Relaxed structures from a DFT study of these cases:
- the reaction La* + Cl* + HI(g) → LaI* + HCl(g) at a top La atom (originally bonded to 8 Cl) on LaCl3(10-10)
- the reaction LaI* + 2 Cl* → La vacancy + LaCl2I(g) at a top La atom (originally bonded to 8 Cl) on LaCl3(10-10)
- the reaction La* + 3 Cl* → La vacancy + LaCl3(g) at a top La atom (originally bonded to 8 Cl) on LaCl3(10-10)
- the reaction La* + 3 Cl* + HI(g) → La vacancy + LaCl2I(g) + HCl(g) at a top La atom (originally bonded to 8 Cl) on LaCl3(10-10)
- the etch reaction LaCl3(s) + HI(g) → LaCl2I(g) + HCl(g) of bulk LaCl3 (P63/m)
- a top La atom (originally bonded to 8 Cl) carrying 1 I (the surface has 1 Cl fewer) on LaCl3(10-10)

They can include metastable forms and reference structures, such as a clean host or a free molecule. Learned potentials proposed many of the starting structures, and made any amorphous part.

A slab (71 Cl, 1 I and 24 La atoms), relaxed in r2SCAN+rVV10 with the first 24 atoms held:
96
Lattice="14.9225 0 0 7.4612 13.1115 0 0 0 32.5" pbc="T T F"
Cl 4.605 1.092 6.001
Cl 12.065 1.092 6
Cl 4.604 5.463 6
Cl 12.065 5.463 6
Cl 12.065 9.834 6
Cl 19.526 9.833 6.001
Cl 1.692 1.092 7.381
Cl 9.152 1.092 7.381
Cl 9.153 5.463 7.381
Cl 16.614 5.463 7.381
Cl 9.153 9.833 7.381
Cl 16.614 9.833 7.381
La 3.735 3.277 7.649
La 11.196 3.277 7.649
La 11.196 7.648 7.649
La 18.657 7.647 7.649
La 11.196 12.018 7.649
La 18.657 12.018 7.649
Cl 6.613 3.278 7.957
Cl 14.074 3.277 7.956
Cl 6.613 7.648 7.957
Cl 14.074 7.648 7.956
Cl 14.074 12.018 7.957
Cl 21.535 12.018 7.956
Cl 4.499 1.093 9.484
Cl 11.958 1.092 9.483
Cl 4.499 5.462 9.484
Cl 11.959 5.463 9.483
Cl 11.959 9.834 9.484
Cl 19.42 9.832 9.485
La 7.43 1.094 9.772
La 14.887 1.093 9.769
La 7.43 5.46 9.772
La 14.888 5.462 9.769
La 7.427 9.832 9.767
La 14.889 9.834 9.767
Cl 1.933 3.277 9.969
Cl 9.398 3.277 9.969
Cl 9.396 7.647 9.97
Cl 16.856 7.647 9.969
Cl 9.394 12.02 9.969
Cl 16.857 12.019 9.97
Cl 6.291 3.278 11.388
Cl 13.74 3.278 11.383
Cl 6.288 7.643 11.384
Cl 13.744 7.649 11.381
Cl 13.749 12.023 11.384
Cl 21.205 12.017 11.382
Cl 1.161 1.097 12.47
Cl 8.64 1.099 12.477
Cl 8.64 5.455 12.477
Cl 16.085 5.458 12.47
Cl 8.63 9.836 12.466
Cl 16.091 9.83 12.466
Cl 5.523 1.096 13.887
Cl 12.972 1.086 13.883
Cl 5.524 5.458 13.887
Cl 12.972 5.469 13.882
Cl 12.981 9.839 13.879
Cl 20.442 9.827 13.88
La 7.49 3.277 14.099
La 14.933 3.279 14.09
La 7.49 7.65 14.082
La 14.946 7.648 14.08
La 7.485 12.02 14.08
La 14.95 12.017 14.083
Cl 2.95 3.278 14.369
Cl 17.877 7.636 14.363
Cl 10.422 7.669 14.365
Cl 10.415 12.03 14.362
Cl 17.883 11.997 14.366
Cl 10.404 3.277 14.46
Cl 0.831 1.097 15.898
Cl 8.304 1.065 15.899
Cl 8.306 5.489 15.899
Cl 15.754 5.459 15.897
Cl 8.301 9.839 15.891
Cl 15.762 9.826 15.891
La 11.19 1.035 16.218
La 3.715 1.098 16.205
La 3.717 5.457 16.203
La 11.19 5.519 16.217
La 18.641 9.811 16.203
La 11.179 9.855 16.202
Cl 5.769 3.278 16.483
Cl 13.187 3.278 16.468
Cl 5.759 7.643 16.475
Cl 13.228 7.666 16.477
Cl 13.221 12.02 16.474
Cl 20.689 12.001 16.478
Cl 17.763 7.633 17.85
Cl 10.302 12.035 17.85
Cl 2.847 3.277 17.852
Cl 10.308 7.696 17.859
Cl 17.769 11.97 17.86
I 10.207 3.278 18.37

A slab (71 Cl, 1 I and 24 La atoms), relaxed in r2SCAN+rVV10 with the first 24 atoms held:
96
Lattice="14.9225 0 0 7.4612 13.1115 0 0 0 32.5" pbc="T T F"
Cl 4.605 1.092 6.001
Cl 12.065 1.092 6
Cl 4.604 5.463 6
Cl 12.065 5.463 6
Cl 12.065 9.834 6
Cl 19.526 9.833 6.001
Cl 1.692 1.092 7.381
Cl 9.152 1.092 7.381
Cl 9.153 5.463 7.381
Cl 16.614 5.463 7.381
Cl 9.153 9.833 7.381
Cl 16.614 9.833 7.381
La 3.735 3.277 7.649
La 11.196 3.277 7.649
La 11.196 7.648 7.649
La 18.657 7.647 7.649
La 11.196 12.018 7.649
La 18.657 12.018 7.649
Cl 6.613 3.278 7.957
Cl 14.074 3.277 7.956
Cl 6.613 7.648 7.957
Cl 14.074 7.648 7.956
Cl 14.074 12.018 7.957
Cl 21.535 12.018 7.956
Cl 4.499 1.092 9.485
Cl 11.959 1.089 9.484
Cl 4.498 5.465 9.486
Cl 11.959 5.461 9.486
Cl 11.96 9.833 9.484
Cl 19.42 9.836 9.484
La 7.43 1.092 9.768
La 14.888 1.087 9.772
La 7.426 5.468 9.768
La 14.887 5.457 9.768
La 7.427 9.838 9.772
La 14.892 9.833 9.768
Cl 1.933 3.275 9.967
Cl 9.395 3.28 9.967
Cl 16.856 7.646 9.967
Cl 9.394 7.65 9.967
Cl 9.399 12.018 9.97
Cl 16.858 12.018 9.966
Cl 6.288 3.28 11.378
Cl 13.742 3.259 11.394
Cl 13.749 7.646 11.378
Cl 6.28 7.666 11.395
Cl 13.754 12.018 11.384
Cl 21.221 12.018 11.403
Cl 1.182 1.096 12.468
Cl 8.646 1.09 12.466
Cl 8.639 5.471 12.459
Cl 16.101 5.455 12.458
Cl 8.644 9.829 12.468
Cl 16.107 9.836 12.465
Cl 5.534 1.095 13.868
Cl 5.532 5.473 13.873
Cl 12.993 5.452 13.873
Cl 12.996 9.83 13.868
Cl 13.011 1.036 13.981
Cl 20.472 9.89 13.981
La 7.497 3.29 14.068
La 14.957 3.276 14.089
La 7.495 7.65 14.089
La 14.959 7.636 14.067
La 7.557 12.019 14.101
La 14.968 12.018 14.081
Cl 2.986 3.294 14.353
Cl 10.428 3.273 14.371
Cl 10.447 7.631 14.353
Cl 17.889 7.652 14.371
Cl 10.459 12.018 14.36
Cl 17.899 12.018 14.419
Cl 0.92 1.147 15.874
Cl 8.269 1.122 15.884
Cl 8.314 5.473 15.889
Cl 15.775 5.452 15.888
Cl 8.381 9.778 15.874
Cl 15.73 9.803 15.885
La 3.765 1.104 16.197
La 3.733 5.457 16.198
La 11.194 5.469 16.197
La 11.227 9.82 16.198
La 11.119 1.122 16.266
La 18.58 9.803 16.266
Cl 5.785 3.296 16.465
Cl 13.216 3.287 16.487
Cl 5.754 7.639 16.488
Cl 13.246 7.629 16.465
Cl 13.253 12.019 16.47
I 20.913 12.018 17.076
Cl 10.326 12.018 17.824
Cl 17.547 12.018 17.817
Cl 2.883 3.278 17.855
Cl 10.281 3.316 17.875
Cl 10.345 7.649 17.855
Cl 17.742 7.609 17.875

A slab (71 Cl, 1 I and 24 La atoms), relaxed in r2SCAN+rVV10 with the first 24 atoms held:
96
Lattice="14.9225 0 0 7.4612 13.1115 0 0 0 32.5" pbc="T T F"
Cl 4.605 1.092 6.001
Cl 12.065 1.092 6
Cl 4.604 5.463 6
Cl 12.065 5.463 6
Cl 12.065 9.834 6
Cl 19.526 9.833 6.001
Cl 1.692 1.092 7.381
Cl 9.152 1.092 7.381
Cl 9.153 5.463 7.381
Cl 16.614 5.463 7.381
Cl 9.153 9.833 7.381
Cl 16.614 9.833 7.381
La 3.735 3.277 7.649
La 11.196 3.277 7.649
La 11.196 7.648 7.649
La 18.657 7.647 7.649
La 11.196 12.018 7.649
La 18.657 12.018 7.649
Cl 6.613 3.278 7.957
Cl 14.074 3.277 7.956
Cl 6.613 7.648 7.957
Cl 14.074 7.648 7.956
Cl 14.074 12.018 7.957
Cl 21.535 12.018 7.956
Cl 4.498 1.092 9.484
Cl 11.959 1.092 9.482
Cl 4.498 5.462 9.484
Cl 11.958 5.462 9.483
Cl 11.959 9.834 9.484
Cl 19.419 9.833 9.484
La 7.428 1.092 9.783
La 14.889 1.092 9.762
La 7.428 5.457 9.772
La 14.889 5.467 9.764
La 7.428 9.829 9.764
La 14.889 9.839 9.771
Cl 1.934 3.281 9.966
Cl 9.395 3.268 9.98
Cl 9.396 7.64 9.968
Cl 16.857 7.656 9.968
Cl 9.395 12.015 9.966
Cl 16.856 12.028 9.979
Cl 6.28 3.27 11.39
Cl 13.742 3.279 11.372
Cl 6.289 7.64 11.377
Cl 13.749 7.656 11.377
Cl 13.741 12.026 11.39
Cl 21.203 12.016 11.372
Cl 1.173 1.092 12.446
Cl 8.607 1.092 12.547
Cl 8.637 5.445 12.481
Cl 16.093 5.48 12.457
Cl 8.631 9.817 12.457
Cl 16.098 9.851 12.481
Cl 5.511 1.092 13.934
Cl 12.99 1.093 13.882
Cl 5.505 5.481 13.868
Cl 12.973 5.463 13.873
Cl 12.966 9.815 13.868
Cl 20.434 9.832 13.874
La 7.462 3.306 14.109
La 14.959 3.287 14.052
La 7.479 7.638 14.084
La 14.939 7.659 14.085
La 7.496 12.01 14.052
La 14.923 11.99 14.109
Cl 2.941 3.282 14.351
Cl 10.406 7.63 14.364
Cl 17.867 7.666 14.366
Cl 10.401 12.015 14.352
Cl 10.415 3.227 14.472
Cl 17.877 12.068 14.472
Cl 0.831 1.093 15.863
Cl 8.306 5.451 15.923
Cl 15.744 5.487 15.879
Cl 8.282 9.809 15.88
Cl 15.767 9.845 15.922
La 3.669 1.092 16.218
La 3.673 5.486 16.197
La 11.201 5.461 16.223
La 11.134 9.81 16.197
La 18.662 9.835 16.224
La 11.366 1.092 16.315
I 8.195 1.092 16.453
Cl 13.315 3.305 16.462
Cl 5.656 3.378 16.471
Cl 5.753 7.639 16.473
Cl 13.214 7.656 16.472
Cl 13.117 11.916 16.471
Cl 20.777 11.994 16.463
Cl 2.764 3.272 17.835
Cl 10.226 12.023 17.836
Cl 10.297 7.64 17.862
Cl 17.758 7.658 17.863
Cl 10.538 3.353 17.994
Cl 17.998 11.943 17.994

A molecule (2 Cl, 1 I and 1 La atoms), relaxed in r2SCAN+rVV10:
4
pbc="F F F"
La -0.163 0.018 0.365
Cl 2.247 -0.035 1.245
Cl -1.197 -2.264 -0.188
I -0.887 2.281 -1.423
